Relaxed point defects in Li4Ag2Te6Sr6Sc6Ba6Hf3O24 (F222)

Each is one defect in a periodic cell, named by the atoms that it adds and removes. Nearby atoms may have rearranged, and its site needn't be the most stable one. Unless it was free, the lattice is the bulk crystal's, which may come from another functional.

N in place of one O atom (Ag4Ba12Hf6Li8NO47Sc12Sr12Te12, charge -1), relaxed in r2SCAN:
114
Lattice="-2.9655 -8.8965 0 -11.8622 0 0 -2.9655 0 -18.6927" pbc="T T T"
Li -8.898 -0.005 -18.682
Li -2.966 -0.003 -18.68
Te -16.36 -7.451 -16.891
Te -10.429 -7.457 -16.893
Te -13.346 -4.448 -16.858
Te -7.411 -4.445 -16.854
Te -10.331 -1.45 -16.889
Te -4.403 -1.449 -16.888
Sr -13.363 -7.413 -15.162
Sr -7.433 -7.412 -15.156
Sr -10.385 -4.454 -15.165
Sr -4.451 -4.447 -15.156
Sr -13.327 -1.484 -15.152
Sr -7.401 -1.491 -15.145
O -5.926 -8.891 -13.718
O -14.828 -5.931 -13.715
O -11.871 -5.937 -13.679
O -8.913 -5.937 -13.714
O -5.937 -5.934 -13.684
O -14.823 -2.963 -13.68
O -11.859 -2.971 -13.703
O -8.9 -2.969 -13.68
O -5.929 -2.97 -13.674
O -11.862 0.001 -13.677
O -8.906 -0.001 -13.718
O -5.935 -0.003 -13.682
Sc -16.314 -7.408 -13.422
Sc -10.391 -7.422 -13.421
Sc -7.425 -4.46 -13.416
Sc -13.347 -4.449 -13.416
Sc -10.377 -1.486 -13.417
Sc -4.437 -1.475 -13.419
Ba -13.348 -7.416 -11.431
O -10.404 -7.428 -11.422
Ba -7.417 -7.416 -11.404
O -4.433 -7.405 -11.423
O -13.342 -4.453 -11.418
Ba -10.364 -4.459 -11.422
O -7.47 -4.5 -11.43
Ba -4.466 -4.433 -11.416
Ba -13.362 -1.475 -11.42
O -10.381 -1.48 -11.418
Ba -7.398 -1.501 -11.411
O -4.393 -1.433 -11.432
O -14.806 -8.882 -9.347
O -8.871 -8.854 -9.347
O -5.881 -8.886 -9.345
Hf -10.373 -7.411 -9.347
Hf -4.457 -7.419 -9.347
O -5.959 -5.976 -9.346
O -14.838 -5.909 -9.349
O -11.887 -5.949 -9.344
O -8.949 -5.944 -9.348
Hf -13.349 -4.446 -9.348
Hf -7.376 -4.41 -9.346
O -11.863 -2.966 -9.348
O -8.943 -2.989 -9.343
N -5.932 -2.967 -9.348
O -2.92 -2.944 -9.346
Hf -10.377 -1.489 -9.346
Hf -4.488 -1.525 -9.348
O -8.889 -0.024 -9.343
Ba -13.344 -7.417 -7.264
O -10.397 -7.425 -7.27
Ba -7.412 -7.416 -7.291
O -4.427 -7.402 -7.271
O -13.342 -4.453 -7.276
Ba -10.363 -4.458 -7.273
O -7.469 -4.502 -7.262
Ba -4.466 -4.433 -7.281
Ba -13.364 -1.474 -7.275
O -10.387 -1.482 -7.274
Ba -7.4 -1.5 -7.284
O -4.397 -1.434 -7.262
Sc -10.377 -7.421 -5.272
Sc -4.438 -7.408 -5.273
Sc -7.422 -4.461 -5.277
Sc -13.344 -4.448 -5.279
Sc -10.386 -1.486 -5.276
Sc -4.446 -1.475 -5.276
O -14.824 -8.895 -5.005
O -5.923 -8.89 -4.989
O -11.858 -5.93 -5.004
O -8.9 -5.941 -4.984
O -5.924 -5.928 -4.997
O -2.953 -5.935 -4.984
O -11.865 -2.966 -4.995
O -8.906 -2.975 -5.002
O -5.935 -2.966 -5.026
O -2.968 -2.968 -5.002
O -8.903 -0.001 -4.989
O -5.931 -0.002 -5.001
Sr -13.326 -7.412 -3.533
Sr -7.397 -7.412 -3.539
Sr -10.383 -4.454 -3.528
Sr -4.449 -4.447 -3.537
Sr -7.431 -1.491 -3.549
Sr -1.496 -1.484 -3.542
Te -10.323 -7.469 -1.797
Te -4.39 -7.464 -1.795
Te -13.35 -4.448 -1.831
Te -7.415 -4.449 -1.833
Te -10.441 -1.438 -1.796
Te -4.511 -1.439 -1.799
Ag -11.86 -5.972 -0.009
Ag -5.93 -5.97 -0.005
Li -8.898 -5.899 -0.002
Li -2.966 -5.896 0.001
Li -11.865 -3.004 0
Li -5.933 -3.005 0
Ag -8.898 -2.931 -0.009
Ag -2.969 -2.928 -0.009
Li -8.898 -0.004 -0.001
Li -2.967 -0.004 -0.003

N in place of one O atom (Ag4Ba12Hf6Li8NO47Sc12Sr12Te12, charge +1), loosely relaxed in r2SCAN:
114
Lattice="-2.9655 -8.8965 0 -11.8622 0 0 -2.9655 0 -18.6927" pbc="T T T"
Te -10.414 -1.453 -16.952
Te -16.36 -7.462 -16.908
Te -10.432 -7.424 -16.923
Te -13.311 -4.456 -16.894
Te -4.404 -1.479 -16.898
Te -7.406 -4.453 -16.799
Sr -7.565 -1.426 -15.416
Sr -7.423 -7.478 -15.254
Sr -4.345 -4.504 -15.311
Sr -13.368 -7.428 -15.183
Sr -10.433 -4.478 -15.208
Sr -13.286 -1.484 -15.201
O -5.892 -8.777 -13.742
O -8.841 -6.122 -13.651
O -14.793 -5.94 -13.724
O -11.844 -5.95 -13.67
O -5.851 -5.702 -13.685
O -8.939 -3.059 -13.727
O -14.873 -3.025 -13.728
O -11.885 -2.975 -13.704
O -8.958 -0.032 -13.742
O -6.154 -1.851 -13.604
N -6.002 -0.299 -13.642
O -11.878 -0.005 -13.647
Sc -10.45 -7.513 -13.402
Sc -16.274 -7.365 -13.407
Sc -7.577 -4.592 -13.425
Sc -13.335 -4.467 -13.406
Sc -10.387 -1.514 -13.407
Sc -4.199 -1.4 -13.365
Ba -13.349 -7.429 -11.405
O -10.46 -7.433 -11.4
Ba -7.414 -7.446 -11.356
O -4.459 -7.389 -11.408
Ba -10.417 -4.472 -11.393
Ba -4.422 -4.473 -11.377
O -13.351 -4.448 -11.404
O -7.41 -4.43 -11.445
Ba -13.264 -1.483 -11.362
O -10.353 -1.503 -11.404
Ba -7.443 -1.467 -11.377
O -4.245 -1.488 -11.374
O -14.823 -5.93 -9.353
O -8.888 -5.938 -9.385
O -11.855 -2.972 -9.356
O -5.915 -2.97 -9.382
O -11.857 -0.007 -9.361
O -5.915 -0.006 -9.38
O -5.914 -8.889 -9.288
Hf -10.378 -7.421 -9.325
Hf -4.441 -7.416 -9.316
O -11.851 -5.933 -9.324
O -5.927 -5.933 -9.348
Hf -13.339 -4.457 -9.311
Hf -7.407 -4.451 -9.342
O -8.895 -2.979 -9.317
O -2.947 -2.977 -9.277
Hf -10.365 -1.492 -9.31
Hf -4.423 -1.495 -9.319
O -8.903 -0.001 -9.292
O -10.341 -7.417 -7.269
O -4.414 -7.398 -7.264
O -13.323 -4.468 -7.259
O -7.399 -4.455 -7.285
O -10.402 -1.499 -7.261
O -4.47 -1.483 -7.261
Ba -13.333 -7.423 -7.214
Ba -7.402 -7.421 -7.223
Ba -10.371 -4.455 -7.212
Ba -4.439 -4.452 -7.215
Ba -13.34 -1.488 -7.208
Ba -7.405 -1.486 -7.216
Sc -10.36 -7.419 -5.255
Sc -4.43 -7.415 -5.254
Sc -13.335 -4.456 -5.251
Sc -7.403 -4.455 -5.269
Sc -4.451 -1.488 -5.255
Sc -10.383 -1.49 -5.249
O -11.844 -5.935 -5.006
O -8.879 -5.936 -5.008
O -5.915 -5.931 -5.013
O -2.953 -5.935 -4.993
O -11.861 -2.972 -4.995
O -8.893 -2.976 -5.017
O -5.929 -2.971 -5.007
O -2.966 -2.974 -5.011
O -11.856 -0.004 -5.006
O -8.887 -0.007 -5.023
O -5.923 -0.005 -4.999
O -2.958 -0.003 -5.014
Sr -13.319 -7.413 -3.527
Sr -7.385 -7.417 -3.527
Sr -10.369 -4.455 -3.516
Sr -4.44 -4.452 -3.512
Sr -7.424 -1.494 -3.529
Sr -1.503 -1.491 -3.526
Te -7.397 -4.46 -1.853
Te -10.324 -7.466 -1.829
Te -4.383 -7.467 -1.806
Te -13.35 -4.449 -1.834
Te -10.452 -1.433 -1.831
Te -4.509 -1.444 -1.795
Li -11.887 -8.891 -0.065
Li -8.893 -5.9 -0.052
Ag -8.921 -2.953 -0.097
Li -8.919 -8.889 -0.021
Ag -11.855 -5.981 -0.031
Ag -5.902 -5.958 -0.026
Li -2.963 -5.901 -0.014
Li -11.86 -3.005 -0.028
Li -5.944 -3.017 -0.011
Ag -2.98 -2.949 -0.022
Li -2.961 -0.006 -0.024
Li -0.009 -0.024 -0.006

N in place of one O atom (Ag4Ba12Hf6Li8NO47Sc12Sr12Te12, atomic moments summing to 0.4 μB), loosely relaxed in r2SCAN:
114
Lattice="-2.9655 -8.8965 0 -11.8622 0 0 -2.9655 0 -18.6927" pbc="T T T"
Te -16.373 -7.431 -16.887
Te -10.456 -7.442 -16.94
Te -13.353 -4.438 -16.894
Te -7.421 -4.44 -16.867
Te -10.35 -1.428 -16.908
Te -4.398 -1.426 -16.938
Sr -7.514 -7.465 -15.263
Sr -4.389 -4.364 -15.277
Sr -13.374 -7.38 -15.185
Sr -10.438 -4.433 -15.227
Sr -13.355 -1.474 -15.184
Sr -7.413 -1.429 -15.213
O -8.941 -5.922 -13.842
O -5.92 -2.939 -13.834
O -14.852 -8.873 -13.725
O -11.889 -8.863 -13.707
O -8.928 -8.892 -13.685
O -5.981 -8.808 -13.693
O -14.92 -5.875 -13.7
O -11.904 -5.918 -13.685
O -14.819 -2.916 -13.685
O -11.883 -2.95 -13.708
O -8.94 -2.908 -13.72
Sc -7.483 -4.38 -13.616
Sc -16.263 -7.464 -13.404
Sc -10.397 -7.393 -13.44
Sc -13.356 -4.428 -13.417
Sc -10.39 -1.467 -13.438
Sc -4.465 -1.477 -13.436
O -6.418 -5.452 -12.327
Ba -10.351 -4.463 -11.469
N -7.354 -4.518 -11.488
Ba -7.406 -1.516 -11.467
Ba -7.496 -7.515 -11.381
O -4.357 -7.49 -11.408
Ba -13.326 -7.416 -11.42
O -10.36 -7.382 -11.423
O -13.334 -4.441 -11.414
Ba -4.354 -4.376 -11.379
Ba -13.334 -1.489 -11.413
O -10.412 -1.462 -11.434
O -4.48 -1.518 -11.416
O -8.857 -2.996 -9.457
Hf -7.381 -4.486 -9.352
O -11.83 -2.99 -9.355
Hf -10.36 -1.5 -9.362
O -8.889 -0.016 -9.383
O -2.959 -0.011 -9.363
Hf -10.374 -7.426 -9.334
Hf -4.437 -7.425 -9.35
O -11.859 -5.951 -9.35
O -8.896 -5.963 -9.265
O -5.908 -5.956 -9.308
O -14.807 -5.941 -9.34
Hf -13.318 -4.459 -9.334
O -5.895 -2.982 -9.262
O -2.924 -2.952 -9.324
Hf -4.443 -1.5 -9.32
O -11.843 -0.03 -9.303
O -5.943 -0.033 -9.321
Ba -13.338 -7.433 -7.251
O -10.412 -7.448 -7.275
O -4.435 -7.438 -7.277
O -13.323 -4.46 -7.279
Ba -10.351 -4.472 -7.251
O -7.417 -4.451 -7.267
Ba -13.33 -1.488 -7.252
O -10.311 -1.535 -7.295
Ba -7.395 -1.507 -7.256
O -4.407 -1.467 -7.266
Ba -7.4 -7.421 -7.243
Ba -4.438 -4.463 -7.24
Sc -10.371 -7.431 -5.272
Sc -4.431 -7.427 -5.276
Sc -13.329 -4.459 -5.276
Sc -7.403 -4.459 -5.274
Sc -10.364 -1.503 -5.283
Sc -4.437 -1.49 -5.264
O -11.846 -5.939 -5.015
O -8.886 -5.948 -5.024
O -5.913 -5.939 -5.024
O -2.949 -5.944 -5.021
O -11.851 -2.975 -5.019
O -8.89 -2.984 -5.004
O -5.919 -2.974 -5.023
O -2.956 -2.98 -5.015
O -11.845 -0.017 -5.043
O -8.889 -0.016 -5.01
O -5.921 -0.011 -5.023
O -2.95 -0.009 -5.001
Sr -13.321 -7.421 -3.548
Sr -7.39 -7.418 -3.545
Sr -10.37 -4.459 -3.532
Sr -4.436 -4.458 -3.534
Sr -7.422 -1.496 -3.545
Sr -1.485 -1.496 -3.545
Te -13.339 -4.456 -1.852
Te -7.405 -4.457 -1.858
Te -10.328 -7.464 -1.828
Te -4.389 -7.459 -1.823
Te -10.436 -1.43 -1.824
Te -4.508 -1.441 -1.825
Li -14.814 -8.876 -0.016
Li -11.876 -8.883 -0.015
Li -5.941 -8.891 -0.046
Ag -11.871 -5.983 -0.024
Ag -5.921 -5.961 -0.022
Li -8.908 -5.891 -0.048
Li -2.968 -5.892 -0.017
Li -11.86 -2.99 -0.045
Li -5.939 -2.995 -0.019
Ag -8.888 -2.918 -0.046
Ag -2.974 -2.938 -0.031
Li -5.948 -0.006 -0.027
